Relaxed structures: amorphous SiO2/HfO2 with an oxide layer of 75% Sn and 25% Tl

Each slab has the added oxide between SiO2 below and HfO2 above. Learned potentials melted, quenched and relaxed it. DFT then relaxed only its middle, for up to 12 steps.

A slab (Hf24O109Si24Sn6Tl2), relaxed in r2SCAN:
165
Lattice="10.5 0 0 0 10.5 0 0 0 29" pbc="T T F"
O 7.008 1.477 5.117
O 7.602 4.289 5.151
O 7.91 9.407 5.203
O 3.692 1.853 5.318
O 3.615 4.779 5.418
O 8.846 6.849 5.376
O 2.352 7.379 5.493
O 5.194 10.15 5.522
O 0.074 8.82 5.726
O 2.514 9.981 5.82
Si 6.789 10.482 5.762
Si 7.038 2.917 5.887
Si 9.007 8.393 5.929
Si 7.943 5.652 6.023
Si 3.836 0.393 6.072
Si 3.943 3.288 6.072
Si 2.973 6.073 6.241
Si 1.629 8.667 6.214
O 6.534 6.389 6.335
O 5.534 3.272 6.428
O 1.665 5.462 6.992
O 8.116 2.613 7.053
O 4.109 6.675 7.247
O 2.869 3.189 7.302
O 8.678 5.124 7.387
O 6.96 10.434 7.383
O 8.649 8.45 7.527
O 0.127 3.354 7.606
O 3.984 0.674 7.677
Si 5.672 6.67 7.666
Si 1.584 4.051 7.77
O 1.655 8.47 7.84
Si 9.042 3.619 7.901
Si 7.398 9.168 8.303
O 6.181 8.06 8.362
O 5.913 5.393 8.634
Si 3.419 0.309 9.139
O 1.77 0.111 9.293
Si 2.041 8.97 9.298
O 8.711 3.346 9.447
O 1.683 4.296 9.371
O 3.67 9.203 9.456
O 7.924 9.722 9.721
O 4.176 4.399 10.138
O 3.942 1.333 10.245
Si 5.56 5.22 10.235
O 1.388 8.008 10.373
Si 2.657 4.425 10.641
Si 7.961 3.308 10.868
O 6.757 4.367 10.895
O 5.314 6.441 11.236
O 7.297 1.879 11.258
Si 7.616 9.415 11.265
O 2.264 5.731 11.504
O 7.54 7.846 11.484
O 2.575 3.123 11.619
O 10.217 6.46 11.591
Si 1.239 6.986 11.61
Si 3.451 1.752 11.745
O 6.186 10.134 11.697
O 9.011 3.65 12.027
Si 6.29 1.158 12.293
O 8.664 10.001 12.419
O 4.897 1.933 12.502
O 2.551 0.73 12.577
Sn 6.29 7.151 12.826
Sn 9.356 5.338 12.918
O 1.567 7.841 12.931
Sn 0.749 0.929 13.486
O 6.957 0.913 13.793
O 7.746 6.078 13.782
O 4.659 7.495 13.811
Si 7.965 10.072 13.914
O 0.148 4.715 14.192
O 7.265 8.658 14.285
Si 1.107 8.148 14.446
Tl 2.748 3.667 14.527
O 10.029 7.94 14.614
O 1.439 9.77 14.71
O 8.815 0.032 15.185
O 4.639 5.045 15.397
O 8.125 3.723 15.538
O 2.099 7.328 15.465
Sn 4.5 7.018 15.71
Hf 8.402 7.503 15.843
O 10.292 2.197 16.022
Hf 7.978 1.65 16.128
Sn 10.086 4.236 16.059
O 6.597 6.527 16.125
O 6.05 2.466 16.303
Sn 6.364 4.506 16.252
Tl 2.923 9.944 16.28
O 4.817 8.948 16.36
O 9.677 6.149 16.546
O 1.537 4.595 16.564
Hf 1.415 6.378 17.288
O 1.975 0.819 17.517
O 3.45 6.973 17.494
O 6.993 0.394 17.614
O 8.003 8.273 17.624
O 0.494 8.169 17.753
O 8.595 2.12 17.917
O 4.108 3.68 17.963
O 4.481 0.539 18.113
Hf 0.233 2.01 18.07
O 10.113 4.022 18.2
O 6.816 4.216 18.201
Hf 5.775 9.389 18.244
O 9.975 0.099 18.301
Hf 5.547 2.35 18.356
O 5.814 7.391 18.878
Si 0.214 9.25 18.879
O 2.03 5.861 19.195
O 1.764 2.349 19.425
Hf 8.427 3.807 19.384
Hf 2.957 0.58 19.499
Hf 8.198 0.613 19.46
Hf 2.972 4.011 19.497
Hf 3.784 7.183 19.468
Hf 7.825 7.527 19.528
O 1.585 9.596 19.643
O 6.957 2.161 19.833
O 8.773 5.774 19.819
O 4.237 9.212 19.838
O 7.012 9.482 19.838
O 9.634 2.117 20.05
O 9.545 8.859 19.971
O 4.246 2.206 20.053
O 4.436 5.466 20.096
O 3.111 3.913 21.649
O 8.36 3.903 21.65
O 3.111 0.419 21.656
O 8.36 0.402 21.655
O 3.11 7.421 21.652
O 8.36 7.405 21.653
O 5.64 0.41 21.848
O 5.639 3.91 21.845
O 5.639 7.413 21.847
O 0.39 0.412 21.851
O 0.39 3.91 21.851
O 0.388 7.415 21.852
Hf 4.524 2.161 22.134
Hf 9.776 2.159 22.137
Hf 4.528 5.662 22.131
Hf 9.778 5.659 22.136
Hf 4.523 9.162 22.138
Hf 9.774 9.162 22.139
Hf 1.86 0.415 23.242
Hf 7.109 0.405 23.239
Hf 1.865 3.913 23.237
Hf 7.112 3.905 23.235
Hf 1.862 7.415 23.239
Hf 7.111 7.406 23.238
O 3.158 2.168 23.611
O 8.405 2.154 23.608
O 8.409 5.649 23.608
O 3.161 5.665 23.603
O 3.156 9.166 23.613
O 8.405 9.15 23.613
O 0.715 2.164 23.667
O 5.963 2.158 23.662
O 0.72 5.664 23.662
O 5.967 5.659 23.659
O 0.713 9.167 23.668
O 5.962 9.158 23.666

A slab (Hf24O109Si24Sn6Tl2), relaxed in r2SCAN:
165
Lattice="10.5 0 0 0 10.5 0 0 0 29" pbc="T T F"
O 0.666 5.363 5.012
O 9.705 2.914 5.094
O 2.442 7.147 5.382
O 10.183 0.298 5.521
O 4.953 0.424 5.453
O 7.594 1.298 5.532
O 0.193 8.203 5.619
O 2.316 9.972 5.619
Si 10.303 4.247 5.828
Si 0.956 6.766 5.836
Si 9.18 1.547 5.871
O 4.221 5.457 5.861
O 5.508 2.968 5.988
Si 6.073 1.426 6.135
O 6.653 5.391 6.126
O 4.506 8.368 6.081
Si 0.749 9.684 6.084
Si 3.874 9.891 6.156
O 9.153 5.271 6.287
Si 3.725 6.947 6.318
Si 5.353 4.503 6.505
O 0.578 3.699 7.149
Si 7.882 5.614 7.131
O 0.909 6.389 7.435
O 9.308 1.839 7.469
O 6.154 0.969 7.701
O 0.769 9.697 7.718
O 3.804 10.355 7.72
O 7.91 7.113 7.782
O 3.369 6.848 7.914
O 5.13 4.514 8.126
Si 10.492 2.656 8.245
O 7.689 4.542 8.352
O 1.204 1.643 8.623
Si 2.011 6.292 8.621
Si 4.909 0.551 8.669
Si 0.874 0.101 9.095
Si 6.322 4.673 9.223
O 2.191 4.848 9.374
Si 7.672 7.16 9.422
O 9.927 3.448 9.523
O 4.456 1.79 9.595
O 5.321 9.857 9.647
O 6.398 6.194 9.806
O 1.669 7.325 9.781
O 9.951 0.146 9.888
O 9.025 6.577 10.099
O 7.439 8.565 10.133
O 1.945 10.162 10.236
O 6.238 3.583 10.392
O 7.459 0.662 10.463
Si 6.566 9.812 10.656
Si 4.998 2.644 10.868
Si 2.416 4.356 10.918
Si 8.966 0.627 11.093
Si 10.115 3.427 11.128
O 3.801 3.661 11.227
O 1.218 3.394 11.411
Si 1.866 7.17 11.358
O 9.418 2.087 11.675
Si 9.434 6.396 11.65
O 9.562 4.787 11.829
O 2.42 5.725 11.835
Si 2.235 9.865 11.826
O 0.323 7.319 11.861
O 2.796 8.321 11.927
O 5.895 9.724 12.134
O 5.431 1.808 12.171
O 8.783 10.077 12.285
O 3.41 0.309 12.355
O 8.593 7.207 12.742
O 0.943 9.92 12.783
Si 4.966 0.388 12.857
Sn 9.84 8.792 13.298
Tl 5.793 7.357 13.908
O 0.441 6.056 14.11
O 5.08 0.211 14.419
Tl 1.292 1.858 14.676
Sn 2.264 5.735 14.763
O 3.062 3.945 14.935
O 3.377 7.305 15.115
O 9.516 3.612 15.168
O 9.606 8.961 15.184
Sn 9.408 5.565 15.296
O 7.829 6.7 15.273
O 6.964 1.729 16.008
Hf 5.658 0.393 16.371
O 6.702 9.185 16.435
O 3.88 1.71 16.606
Hf 8.356 8.154 16.618
Hf 8.372 2.94 16.676
O 2.054 5.655 16.736
O 7.322 4.551 16.919
O 4.704 5.512 16.92
O 10.023 6.498 16.928
Hf 3.589 3.798 16.965
O 1.112 1.133 17.096
Hf 3.6 7.156 17.235
O 3.987 9.258 17.294
Sn 2.881 0.401 17.802
O 8.825 1.597 18.133
O 9.546 4.045 18.136
O 9.187 9.263 18.136
O 1.969 3.756 18.175
O 5.194 3.533 18.324
Hf 0.546 5.431 18.37
Hf 6.396 5.435 18.402
O 7.785 7.075 18.404
O 1.519 9.531 18.416
Sn 10.37 0.334 18.503
O 5.373 0.472 18.589
O 5.177 7.249 18.653
O 2.409 6.785 18.84
Hf 5.301 9.088 19.421
O 3.159 1.44 19.502
O 10.484 6.944 19.668
Hf 8.835 2.984 19.819
Hf 8.809 8.14 19.832
O 0.163 1.723 19.936
Hf 5.173 2.329 19.873
Hf 1.653 8.236 19.93
Sn 1.837 2.911 19.987
O 7.284 4.629 20.039
O 7.103 2.047 20.093
O 0.263 4.29 20.323
O 3.528 9.229 20.302
O 7.098 9.224 20.302
O 3.608 3.842 20.443
O 10.424 9.453 20.359
O 1.824 2.97 21.994
O 5.327 2.968 21.989
O 8.825 2.972 21.988
O 1.833 8.221 21.976
O 5.327 8.219 21.987
O 8.826 8.221 21.98
O 5.331 0.246 22.185
O 8.828 0.249 22.18
O 1.83 0.25 22.173
O 1.832 5.495 22.178
O 5.329 5.495 22.179
O 8.83 5.499 22.177
Hf 0.078 4.384 22.473
Hf 3.58 4.38 22.473
Hf 7.08 4.382 22.468
Hf 0.079 9.636 22.459
Hf 3.579 9.633 22.465
Hf 7.08 9.633 22.47
Hf 1.828 1.715 23.574
Hf 5.33 1.718 23.574
Hf 8.829 1.72 23.573
Hf 1.832 6.972 23.562
Hf 5.331 6.966 23.569
Hf 8.831 6.971 23.565
O 3.579 3.012 23.948
O 7.077 3.013 23.943
O 0.081 8.267 23.929
O 3.574 8.264 23.939
O 7.083 8.261 23.942
O 0.081 0.572 23.99
O 3.576 0.57 23.993
O 7.082 0.57 24.001
O 0.073 3.016 23.95
O 0.081 5.827 23.992
O 3.582 5.822 23.994
O 7.08 5.82 23.993

A slab (Hf24O109Si24Sn6Tl2), relaxed in r2SCAN:
165
Lattice="10.5 0 0 0 10.5 0 0 0 30" pbc="T T F"
O 6.724 8.22 5.43
O 9.567 7.525 5.451
O 1.742 6.793 5.907
O 4.538 7.1 5.951
Si 8.147 7.855 6.219
Si 0.199 6.823 6.429
Si 5.357 8.448 6.368
O 7.968 3.675 6.6
O 10.166 5.298 6.679
Si 3.17 6.574 6.679
O 4.016 9.436 6.71
O 6.979 1.038 6.892
O 5.403 3.307 6.88
O 3.407 5.007 6.931
O 8.493 9.266 7.001
O 7.877 6.436 7.064
Si 6.842 2.643 7.228
Si 8.683 5.002 7.285
O 6.141 8.973 7.725
Si 7.304 10.127 7.713
Si 4.506 4.257 7.846
O 0.11 7.643 7.831
O 3.148 7.397 8.084
Si 3.329 9.028 8.159
O 1.824 9.548 8.408
O 6.963 2.756 8.838
O 5.345 5.358 8.76
O 3.683 3.305 8.858
O 8.854 4.557 8.858
Si 0.592 8.653 8.995
O 7.638 0.006 9.239
O 9.391 1.949 9.485
O 4.172 9.455 9.474
O 10.077 9.801 9.478
Si 8.351 3.191 9.568
Si 9.032 0.408 9.935
O 0.814 7.74 10.322
Si 5.274 5.832 10.357
Si 3.547 3.388 10.502
O 4.82 7.344 10.714
O 1.951 3.442 10.845
O 9.278 6.092 10.95
Si 4.642 8.942 10.915
O 4.208 4.802 10.996
O 8.104 3.602 11.089
O 6.695 5.741 11.129
O 4.367 2.216 11.314
O 5.997 9.705 11.431
O 8.646 0.239 11.482
Si 0.1 6.871 11.495
Si 8.127 5.15 11.581
O 1.186 5.752 11.944
O 3.387 9.34 11.883
Si 1.336 4.158 12.184
Si 7.301 10.276 12.273
O 10.432 3.499 12.698
O 10.069 7.794 12.705
O 6.849 1.179 12.99
Sn 4.964 1.546 13.07
O 2.497 1.128 13.245
O 8.365 5.034 13.184
O 7.778 9.096 13.245
O 2.503 3.823 13.28
Si 3.058 10.032 13.315
Si 9.106 8.4 13.877
O 4.525 10.314 13.949
Si 9.564 4.163 13.963
O 2.058 9.112 14.11
Si 2.53 2.501 14.206
Tl 5.988 5.082 14.527
O 0.169 5.142 14.591
O 10.01 9.505 14.642
O 4.144 2.474 14.723
O 8.59 7.303 14.922
O 8.761 3.195 14.967
O 1.384 2.629 15.274
Si 0.953 9.189 15.332
O 1.003 7.743 16.012
Tl 4.452 7.691 16.184
Sn 0.892 5.835 16.273
O 1.329 10.31 16.375
O 6.49 0.947 16.606
Sn 8.032 2.315 16.612
O 6.251 3.474 16.608
O 6.643 5.947 16.699
O 2.636 5.192 16.807
Sn 8.11 7.263 16.838
O 6.657 8.688 16.808
O 9.615 1.218 17
Sn 1.042 1.733 16.99
Sn 4.805 2.088 16.95
O 9.589 5.76 17.085
O 3.022 1.381 17.285
O 8.246 3.402 18.337
O 0.884 3.463 18.319
Hf 6.368 9.92 18.308
O 4.447 3.553 18.396
Hf 6.28 4.777 18.354
O 8.74 8.438 18.371
O 4.403 8.947 18.447
O 4.948 0.958 18.753
O 1.072 6.065 18.828
O 4.659 6.083 18.75
O 1.156 8.964 18.805
O 1.044 0.909 18.888
Hf 2.879 4.973 18.876
O 7.993 0.567 18.957
Hf 9.776 4.923 19.031
O 7.939 5.936 18.972
Hf 9.867 10.081 19.128
Hf 2.854 10.153 19.061
O 6.47 8.748 19.975
O 6.38 3.538 20.089
Hf 4.675 7.569 20.214
Hf 8.008 2.194 20.251
Hf 4.69 2.336 20.284
Hf 1.043 2.406 20.291
O 2.768 3.512 20.315
Hf 8.075 7.493 20.305
Hf 1.139 7.581 20.28
O 9.801 3.482 20.462
O 2.942 8.761 20.534
O 2.932 0.986 20.649
O 2.883 6.251 20.631
O 9.82 8.768 20.618
O 9.84 0.979 20.72
O 9.855 6.227 20.684
O 6.308 6.401 20.833
O 6.323 1.142 20.86
O 1.097 2.181 22.398
O 4.609 2.182 22.395
O 8.102 2.188 22.395
O 1.105 7.431 22.39
O 4.6 7.433 22.392
O 8.101 7.436 22.39
O 1.103 4.901 22.586
O 4.602 4.903 22.582
O 8.102 4.908 22.59
O 1.1 10.153 22.587
O 4.601 10.155 22.591
O 8.101 10.158 22.586
Hf 2.851 0.767 22.878
Hf 6.351 0.774 22.88
Hf 9.851 0.773 22.879
Hf 2.852 6.019 22.873
Hf 6.351 6.022 22.872
Hf 9.853 6.02 22.873
Hf 1.101 3.434 23.981
Hf 4.603 3.436 23.977
Hf 8.101 3.435 23.981
Hf 1.1 8.681 23.976
Hf 4.6 8.682 23.979
Hf 8.1 8.686 23.974
O 2.853 2.139 24.347
O 2.852 7.387 24.348
O 6.35 7.39 24.347
O 9.853 7.389 24.344
O 6.355 2.141 24.355
O 9.849 2.14 24.356
O 2.852 4.581 24.403
O 6.349 4.584 24.402
O 9.852 4.583 24.404
O 2.848 9.829 24.406
O 6.351 9.831 24.405
O 9.849 9.831 24.403

A slab (Hf24O109Si24Sn6Tl2), relaxed in r2SCAN:
165
Lattice="10.5 0 0 0 10.5 0 0 0 29" pbc="T T F"
O 8.241 4.316 5.034
O 5.349 4.508 5.166
O 0.232 5.026 5.153
O 10.277 2.437 5.556
O 2.716 5.594 5.567
O 0.695 7.567 5.624
Si 9.689 3.949 5.739
Si 6.854 4.629 5.849
O 0.072 10.287 5.802
O 8.18 1.117 5.996
Si 1.188 6.043 5.971
O 2.595 9.152 5.983
Si 3.985 4.705 6.092
O 5.634 1.477 6.215
O 3.477 3.138 6.331
Si 0.996 9.025 6.29
Si 9.772 1.103 6.354
O 6.851 6.189 6.358
O 5.046 8.304 6.795
Si 7.044 1.832 6.91
Si 4.295 1.884 7.028
O 6.988 3.467 7
Si 3.743 9.258 7.132
O 3.729 0.395 7.345
O 4.532 5.652 7.343
Si 5.669 6.847 7.298
O 9.613 4.097 7.367
O 0.929 5.877 7.582
O 0.747 9.041 7.901
O 9.845 1.242 8.005
O 7.288 1.22 8.407
O 4.702 2.615 8.412
Si 10.188 5.199 8.405
O 3.22 8.6 8.525
O 8.946 6.193 8.69
O 6.398 7.083 8.723
Si 8.717 1.254 9.158
Si 1.668 8.633 9.163
O 6.481 4.697 9.285
Si 7.4 6.064 9.444
Si 5.193 3.68 9.584
O 0.733 4.444 9.563
O 3.726 4.36 9.899
O 1.384 7.237 9.935
O 9.009 10.418 10.003
O 8.578 2.563 10.099
O 1.156 9.727 10.247
Si 2.159 4.191 10.455
O 5.954 2.919 10.853
O 7.494 6.607 10.937
Si 10.297 10.245 10.997
O 2.201 2.685 11.085
Si 7.559 2.848 11.348
Tl 5.123 0.125 11.485
O 0.16 1.258 11.482
Si 1.202 6.698 11.47
O 2.118 5.361 11.61
O 10.195 6.147 11.734
O 8.143 4.232 11.983
Si 1.559 1.662 12.212
O 9.721 9.396 12.239
O 2.305 0.183 12.449
O 7.513 1.609 12.379
O 1.666 7.9 12.464
O 6.972 9.292 12.586
Si 9.25 5.227 12.707
Sn 7.114 7.376 12.682
Si 2.31 9.231 13.214
Sn 8.394 0.069 13.311
O 3.864 8.902 13.465
O 1.655 2.392 13.616
O 10.09 4.247 13.647
O 8.462 6.32 13.62
O 5.647 6.696 13.779
O 10.004 0.924 14.044
O 1.512 9.348 14.644
Sn 1.031 3.812 14.835
Sn 4.56 7.799 15
O 7.409 10.486 15.024
Tl 6.665 4.29 15.086
O 2.868 4.402 15.081
O 2.736 6.96 15.51
Sn 0.188 0.597 15.78
Sn 0.884 7.782 15.835
O 0.173 5.938 16.004
O 0.761 2.548 16.296
Si 3.104 5.471 16.262
O 5.062 9.083 16.262
Si 7.407 0.869 16.367
O 6.242 2.016 16.404
O 4.715 5.794 16.359
O 10.106 9.236 16.385
O 8.914 1.53 16.546
O 2.156 5.131 17.55
O 6.991 0.041 17.745
O 1.217 0.397 17.684
O 1.358 7.72 17.866
O 6.71 4.187 18.033
O 9.601 4.097 18.108
O 6.579 7.426 18.065
O 4.266 0.59 18.166
Hf 5.406 2.367 18.233
O 4.21 3.953 18.178
O 9.376 7.47 18.231
Hf 10.359 2.211 18.272
Hf 0.12 5.863 18.259
O 4.06 7.498 18.267
Hf 5.316 9.156 18.256
Hf 5.42 5.788 18.475
Hf 10.484 9.24 18.538
O 9.449 0.465 18.636
O 1.562 2.467 19.303
Hf 2.774 0.59 19.514
O 6.794 2.163 19.638
Hf 2.769 4.127 19.593
Hf 8.02 4.087 19.608
Hf 2.654 7.59 19.637
Hf 7.805 0.378 19.726
Hf 7.883 7.469 19.653
O 1.455 5.82 19.807
O 1.516 9.377 19.831
O 6.677 9.234 19.879
O 9.282 5.746 20.045
O 6.758 5.756 20.015
O 3.987 9.336 20.024
O 3.979 2.296 20.095
O 9.304 2.439 20.087
O 4.037 5.761 20.086
O 9.21 9.136 20.163
O 2.856 0.534 21.749
O 8.106 0.537 21.752
O 2.858 4.041 21.751
O 8.108 4.034 21.751
O 2.857 7.536 21.75
O 8.107 7.538 21.75
O 0.134 0.534 21.947
O 5.387 0.537 21.948
O 0.138 4.035 21.947
O 5.386 4.036 21.949
O 0.136 7.532 21.948
O 5.386 7.537 21.946
Hf 4.274 2.285 22.231
Hf 9.522 2.286 22.233
Hf 4.272 5.787 22.234
Hf 9.522 5.783 22.234
Hf 4.272 9.287 22.233
Hf 9.521 9.283 22.233
Hf 1.608 0.534 23.334
Hf 6.86 0.536 23.338
Hf 1.61 4.035 23.337
Hf 6.86 4.035 23.338
Hf 1.609 7.533 23.337
Hf 6.858 7.536 23.336
O 2.906 2.287 23.702
O 8.157 2.289 23.709
O 2.906 5.789 23.709
O 8.154 5.787 23.706
O 2.907 9.285 23.708
O 8.157 9.286 23.709
O 0.465 2.285 23.76
O 5.714 2.285 23.762
O 0.463 5.784 23.764
O 5.713 5.787 23.761
O 0.465 9.284 23.757
O 5.715 9.288 23.76

A slab (Hf24O109Si24Sn6Tl2), relaxed in r2SCAN:
165
Lattice="10.5 0 0 0 10.5 0 0 0 29" pbc="T T F"
O 6.974 1.133 5.1
O 1.548 0.157 5.324
O 4.211 0.313 5.281
O 9.504 0.503 5.29
O 8.792 3.213 5.29
Si 8.408 1.641 5.689
O 10.424 8.464 5.818
O 9.564 5.928 5.938
Si 5.689 0.572 5.951
Si 2.854 0.858 5.997
Si 0.152 10.073 5.984
O 3.076 2.492 6.072
Si 8.686 4.574 6.235
O 7.142 5.053 6.217
O 6.045 9.573 6.445
Si 9.586 7.378 6.715
O 4.683 4.481 6.834
O 8.088 7.968 6.815
O 5.433 1.809 6.987
Si 4.251 2.934 7.133
O 8.391 1.663 7.324
Si 5.97 5.375 7.281
O 5.741 6.997 7.36
Si 6.633 8.383 7.358
O 2.651 0.529 7.607
O 0.215 10.229 7.619
O 0.504 2.255 7.662
O 9.149 4.119 7.729
Si 9.465 2.589 8.126
Si 1.196 0.878 8.241
O 10.138 7.206 8.249
O 3.826 2.789 8.673
O 6.43 4.784 8.716
O 6.766 9.087 8.8
O 9.41 2.459 9.708
O 8.012 6.505 9.743
Si 9.424 7.301 9.703
O 1.318 0.359 9.751
O 9.197 8.898 9.809
Si 7.729 9.5 10.044
Si 6.659 5.667 10.074
Si 3.416 3.207 10.225
O 3.028 4.778 10.311
O 5.333 6.562 10.446
Sn 3.347 6.687 10.535
O 7.98 0.523 10.577
O 2.106 2.449 10.835
O 10.347 6.801 10.942
Si 9.058 1.659 11.062
O 7.025 8.601 11.141
Si 1.484 0.996 11.218
O 4.547 2.795 11.338
O 6.893 4.616 11.251
O 10.452 1.152 11.743
O 2.114 7.538 11.909
O 8.477 2.708 12.129
O 2.433 0.082 12.178
Si 0.464 7.49 12.299
O 4.886 9.385 12.293
O 10.058 8.863 12.546
Si 7.429 3.869 12.567
Si 6.375 8.771 12.576
Si 4.694 2.626 12.962
Si 3.727 10.174 13.132
O 6.383 7.296 13.208
O 6.228 3.036 13.29
O 7.444 9.824 13.258
O 4.381 1.118 13.54
O 8.074 4.92 13.593
O 0.431 6.697 13.704
Si 8.981 9.471 13.653
O 3.702 3.462 13.912
Tl 3.906 6.176 14.088
O 9.613 0.294 14.334
O 3.496 9.22 14.399
Tl 10.295 3.709 14.678
O 8.767 8.27 14.736
Sn 7.349 6.48 14.766
O 1.496 1.451 14.973
O 0.989 9.308 15.27
Si 0.379 0.344 15.361
O 6.061 4.995 15.516
Sn 10.459 7.491 15.578
Hf 3.206 2.438 15.668
O 5.896 7.422 15.804
O 2.043 4.037 15.996
O 8.96 6.084 15.975
O 1.927 7.067 16.098
O 5.256 2.248 16.207
O 8.664 2.491 16.173
Sn 6.912 3.373 16.278
Sn 2.846 9.038 16.288
O 3.343 0.519 16.68
O 10.463 0.448 16.912
Hf 2.008 5.459 17.322
Hf 5.536 6.439 17.466
O 10.129 7.845 17.57
O 4.045 7.98 17.605
O 7.248 4.876 17.735
O 3.958 5.178 17.657
O 3.33 2.645 17.917
O 0.072 5.173 17.862
O 1.883 9.391 18.047
Sn 9.041 1.448 18.061
O 7.022 2.254 18.111
O 0.282 2.545 18.116
O 7.172 7.444 18.138
Hf 5.052 1.269 18.151
Hf 8.868 6.281 18.201
Hf 1.832 1.091 18.442
O 5.977 10.098 18.428
O 8.69 10.134 18.869
O 3.589 0.326 19.328
Hf 0.152 8.911 19.331
O 2.007 5 19.383
Hf 3.74 3.959 19.533
Hf 3.55 8.842 19.479
Hf 7.154 8.916 19.477
Hf 7.113 3.825 19.581
Hf 0.213 3.907 19.563
O 0.591 0.26 19.669
O 5.483 5.008 19.664
O 8.856 4.983 19.765
O 5.287 2.438 19.915
O 8.887 2.461 19.928
O 8.975 7.717 19.936
O 1.846 7.854 20.019
O 5.32 7.934 20.011
O 1.926 2.542 20.062
O 0.12 8.941 21.646
O 3.617 8.94 21.645
O 7.126 8.94 21.647
O 0.122 3.692 21.653
O 3.614 3.692 21.65
O 7.125 3.69 21.653
O 0.118 1.164 21.848
O 3.616 1.163 21.845
O 7.122 1.163 21.842
O 0.117 6.411 21.846
O 3.62 6.412 21.846
O 7.118 6.411 21.842
Hf 1.867 2.279 22.137
Hf 5.369 2.277 22.129
Hf 8.87 2.281 22.135
Hf 1.867 7.526 22.128
Hf 5.37 7.527 22.13
Hf 8.869 7.528 22.128
Hf 0.118 4.941 23.239
Hf 3.617 4.941 23.237
Hf 7.118 4.943 23.236
Hf 0.118 10.188 23.233
Hf 3.617 10.188 23.232
Hf 7.12 10.192 23.232
O 1.87 3.645 23.613
O 5.365 3.646 23.601
O 8.873 3.646 23.611
O 1.871 8.892 23.602
O 5.37 8.895 23.601
O 8.872 8.895 23.603
O 1.867 0.834 23.663
O 5.369 0.836 23.655
O 8.868 0.838 23.662
O 1.867 6.088 23.66
O 5.37 6.088 23.663
O 8.864 6.089 23.66
